Relaxed crystal structures

Hg2I2ClF (Cm), relaxed in r2SCAN+rVV10:
{"group": "Cm", "cell": {"a": 7.013, "b": 4.734, "c": 11.154, "beta": 91.23}, "sites": [["Hg", "2a", 0, 0, 0], ["Hg", "2a", 0.326, 0, 0.4573], ["I", "2a", 0.0356, 0, 0.3035], ["I", "2a", 0.2856, 0, 0.8538], ["Cl", "2a", 0.5903, 0, 0.5933], ["F", "2a", 0.7505, 0, 0.0942]]}

HgIF (R3m), relaxed in r2SCAN+rVV10:
{"group": "R3m", "cell": {"a": 5.876, "c": 7.755}, "sites": [["Hg", "3a", 0, 0, 0], ["I", "3a", 0, 0, 0.3345], ["F", "3a", 0, 0, 0.7389]]}

HgIF (P-6m2), relaxed in r2SCAN+rVV10:
{"group": "P-6m2", "cell": {"a": 4.078, "c": 5.568}, "sites": [["Hg", "1a", 0, 0, 0], ["I", "1b", 0, 0, 0.5], ["F", "1c", "1/3", "2/3", 0]]}

HgI2 (I-42d), relaxed in r2SCAN+rVV10:
{"group": "I-42d", "cell": {"a": 6.25, "c": 12.302}, "sites": [["Hg", "4a", 0, 0, 0], ["I", "8d", 0.2842, 0.25, 0.125]]}

HgIBr (I212121), relaxed in r2SCAN+rVV10:
{"group": "I2_12_12_1", "cell": {"a": 6.18, "b": 6.201, "c": 11.467}, "sites": [["Hg", "4c", 0, 0.25, 0.1258], ["I", "4a", 0.7049, 0, 0.25], ["Br", "4b", 0.25, 0.9835, 0]]}

HgI2 (Pna21), relaxed in r2SCAN+rVV10:
{"group": "Pna2_1", "cell": {"a": 7.573, "b": 8.78, "c": 7.246}, "sites": [["Hg", "4a", 0.0789, 0.124, 0.38], ["I", "4a", 0.0994, 0.1419, 0.9926], ["I", "4a", 0.0753, 0.6106, 0.0289]]}

HgIBr (Cc), relaxed in r2SCAN+rVV10:
{"group": "Cc", "cell": {"a": 8.498, "b": 8.438, "c": 7.552, "beta": 126.24}, "sites": [["Hg", "4a", 0, 0.1215, 0], ["I", "4a", 0.8486, 0.1505, 0.2393], ["Br", "4a", 0.3878, 0.121, 0.2386]]}

Hg2IBr3 (C2), relaxed in r2SCAN+rVV10:
{"group": "C2", "cell": {"a": 13.04, "b": 5.962, "c": 5.862, "beta": 114.63}, "sites": [["Hg", "4c", 0.1257, 0.25, 0.3676], ["I", "2a", 0, 0.9482, 0], ["Br", "2b", 0, 0.5302, 0.5], ["Br", "4c", 0.2506, 0.0177, 0.7799]]}

HgBr2 (I-42d), relaxed in r2SCAN+rVV10:
{"group": "I-42d", "cell": {"a": 5.785, "c": 11.585}, "sites": [["Hg", "4a", 0, 0, 0], ["Br", "8d", 0.2899, 0.25, 0.125]]}

Hg2CdI6 (C222), relaxed in rev-vdW-DF2:
{"group": "C222", "cell": {"a": 6.329, "b": 18.576, "c": 6.24}, "sites": [["Cd", "2a", 0, 0, 0], ["Hg", "4h", 0, 0.1672, 0.5], ["I", "8l", 0.2822, 0.0829, 0.2478], ["I", "4k", 0.25, 0.25, 0.7877]]}

HgICl (I212121), relaxed in r2SCAN+rVV10:
{"group": "I2_12_12_1", "cell": {"a": 6.538, "b": 6.871, "c": 9.134}, "sites": [["Hg", "4c", 0, 0.25, 0.1433], ["I", "4a", 0.7076, 0, 0.25], ["Cl", "4b", 0.25, 1.0217, 0]]}

Hg2ZnI2Br4 (C222), relaxed in r2SCAN+rVV10:
{"group": "C222", "cell": {"a": 6.103, "b": 16.819, "c": 6.038}, "sites": [["Zn", "2a", 0, 0, 0], ["Hg", "4h", 0, 0.1595, 0.5], ["Br", "8l", 0.2539, 0.0722, 0.2327], ["I", "4k", 0.25, 0.25, 0.7922]]}

HgICl (Cm), relaxed in rev-vdW-DF2:
{"group": "Cm", "cell": {"a": 7.099, "b": 4.777, "c": 6.271, "beta": 101.25}, "sites": [["Hg", "2a", 0, 0, 0], ["I", "2a", 0.6677, 0, 0.7196], ["Cl", "2a", 0.2994, 0, 0.2513]]}

Hg2I2ClF (Cm), relaxed in rev-vdW-DF2:
{"group": "Cm", "cell": {"a": 6.465, "b": 5.868, "c": 9.626, "beta": 88.77}, "sites": [["Hg", "2a", 0, 0, 0], ["Hg", "2a", -0.0247, 0, 0.4575], ["I", "2a", 0.6535, 0, 0.297], ["I", "2a", 0.6676, 0, 0.8517], ["Cl", "2a", 0.2616, 0, 0.6044], ["F", "2a", 0.2624, 0, 0.1143]]}

Hg2BeI2Br4 (C222), relaxed in rev-vdW-DF2:
{"group": "C222", "cell": {"a": 6.129, "b": 16.902, "c": 5.933}, "sites": [["Be", "2a", 0, 0, 0], ["Hg", "4h", 0, 0.1559, 0.5], ["Br", "8l", 0.2338, 0.0669, 0.2092], ["I", "4k", 0.25, 0.25, 0.7926]]}

Hg2ZnBr6 (C222), relaxed in r2SCAN+rVV10:
{"group": "C222", "cell": {"a": 5.802, "b": 17.146, "c": 5.712}, "sites": [["Zn", "2a", 0, 0, 0], ["Hg", "4h", 0, 0.1633, 0.5], ["Br", "8l", 0.2663, 0.0764, 0.2307], ["Br", "4k", 0.25, 0.25, 0.7858]]}

Hg2CdBr6 (C222), relaxed in r2SCAN+rVV10:
{"group": "C222", "cell": {"a": 5.807, "b": 17.44, "c": 5.794}, "sites": [["Cd", "2a", 0, 0, 0], ["Hg", "4h", 0, 0.167, 0.5], ["Br", "8l", 0.2828, 0.0825, 0.2481], ["Br", "4k", 0.25, 0.25, 0.7881]]}

Hg2CdBr6 (C222), relaxed in rev-vdW-DF2:
{"group": "C222", "cell": {"a": 5.849, "b": 17.606, "c": 5.826}, "sites": [["Cd", "2a", 0, 0, 0], ["Hg", "4h", 0, 0.1668, 0.5], ["Br", "8l", 0.2836, 0.0823, 0.2471], ["Br", "4k", 0.25, 0.25, 0.7892]]}
